Relaxed structures: Ni(001) on Mg-ended KMgF3(001) (cubic perovskite structure)

The metal film is strained to fit the substrate, and the learned potential PET-MAD placed it. DFT then relaxed the substrate's upper half and the film's two nearest planes, with the rest of the film rigid.

The substrate's slab alone (45 F, 15 K and 15 Mg atoms), relaxed in r2SCAN+rVV10:
75
Lattice="3.9621 7.9243 0 -7.9243 3.9621 0 0 0 28.6132" pbc="T T F"
F -1.981 1.981 5.5
F -5.943 5.943 5.5
F -1.981 5.943 5.5
F 1.981 5.943 5.5
F -1.981 9.905 5.5
K 0 0 5.567
K -3.962 3.962 5.567
K 0 3.962 5.567
K -3.962 7.924 5.567
K 0 7.924 5.567
F -3.962 1.981 7.494
Mg -1.981 1.981 7.466
F 0 1.981 7.494
F -5.943 3.962 7.494
F -1.981 3.962 7.494
F 1.981 3.962 7.494
Mg -5.943 5.943 7.466
F -3.962 5.943 7.494
Mg -1.981 5.943 7.466
F 0 5.943 7.494
Mg 1.981 5.943 7.466
F -1.981 7.924 7.494
F 1.981 7.924 7.494
F -3.962 9.905 7.494
Mg -1.981 9.905 7.466
K 0 0 9.465
F -1.981 1.981 9.465
K -3.962 3.962 9.465
K 0 3.962 9.465
F -5.943 5.943 9.465
F -1.981 5.943 9.465
F 1.981 5.943 9.465
K -3.962 7.924 9.465
K 0 7.924 9.465
F -1.981 9.905 9.465
Mg -1.981 1.981 11.44
Mg -5.943 5.943 11.44
Mg -1.981 5.943 11.44
Mg 1.981 5.943 11.44
Mg -1.981 9.905 11.44
F -3.962 1.981 11.457
F 0 1.981 11.457
F -5.943 3.962 11.457
F -1.981 3.962 11.457
F 1.981 3.962 11.457
F -3.962 5.943 11.457
F 0 5.943 11.457
F -1.981 7.924 11.457
F 1.981 7.924 11.457
F -3.962 9.905 11.457
F -1.981 1.981 13.423
F -5.943 5.943 13.423
F -1.981 5.943 13.423
F 1.981 5.943 13.423
F -1.981 9.905 13.423
K 0 0 13.48
K -3.962 3.962 13.48
K 0 3.962 13.48
K -3.962 7.924 13.48
K 0 7.924 13.48
Mg -1.981 1.981 15.359
Mg -5.943 5.943 15.359
Mg -1.981 5.943 15.359
Mg 1.981 5.943 15.359
Mg -1.981 9.905 15.359
F -3.962 1.981 15.472
F 0 1.981 15.472
F -5.943 3.962 15.472
F -1.981 3.962 15.472
F 1.981 3.962 15.472
F -3.962 5.943 15.472
F 0 5.943 15.472
F -1.981 7.924 15.472
F 1.981 7.924 15.472
F -3.962 9.905 15.472

The strained film alone (52 Ni atoms), relaxed in r2SCAN+rVV10:
52
Lattice="3.9621 7.9243 0 -7.9243 3.9621 0 0 0 28.6132" pbc="T T F"
Ni -0.293 0.229 17.806
Ni -1.512 2.362 17.806
Ni -4.865 3.277 17.806
Ni 0.621 3.581 17.806
Ni -2.732 4.496 17.806
Ni -6.084 5.41 17.806
Ni -0.598 5.715 17.806
Ni -3.951 6.629 17.806
Ni 1.535 6.934 17.806
Ni -1.817 7.848 17.806
Ni -5.17 8.763 17.806
Ni 0.316 9.068 17.806
Ni -3.036 9.982 17.806
Ni 0.164 1.905 19.472
Ni -3.189 2.82 19.472
Ni -6.541 3.734 19.472
Ni -1.055 4.039 19.472
Ni -4.408 4.953 19.472
Ni 1.078 5.258 19.472
Ni -2.274 6.172 19.472
Ni 3.212 6.477 19.472
Ni -5.627 7.086 19.472
Ni -0.141 7.391 19.472
Ni -3.494 8.306 19.472
Ni 1.992 8.61 19.472
Ni -1.36 9.525 19.472
Ni -0.294 0.228 21.234
Ni -1.513 2.361 21.234
Ni -4.866 3.276 21.234
Ni 0.62 3.581 21.234
Ni -2.732 4.495 21.234
Ni -6.085 5.409 21.234
Ni -0.599 5.714 21.234
Ni -3.952 6.628 21.234
Ni 1.534 6.933 21.234
Ni -1.818 7.847 21.234
Ni -5.171 8.762 21.234
Ni 0.315 9.066 21.234
Ni -3.037 9.981 21.234
Ni 0.163 1.904 22.967
Ni -3.19 2.819 22.967
Ni -6.542 3.733 22.967
Ni -1.056 4.038 22.967
Ni -4.409 4.952 22.967
Ni 1.077 5.257 22.967
Ni -2.275 6.171 22.967
Ni 3.211 6.476 22.967
Ni -5.628 7.085 22.967
Ni -0.142 7.39 22.967
Ni -3.494 8.305 22.967
Ni 1.992 8.609 22.967
Ni -1.361 9.524 22.967
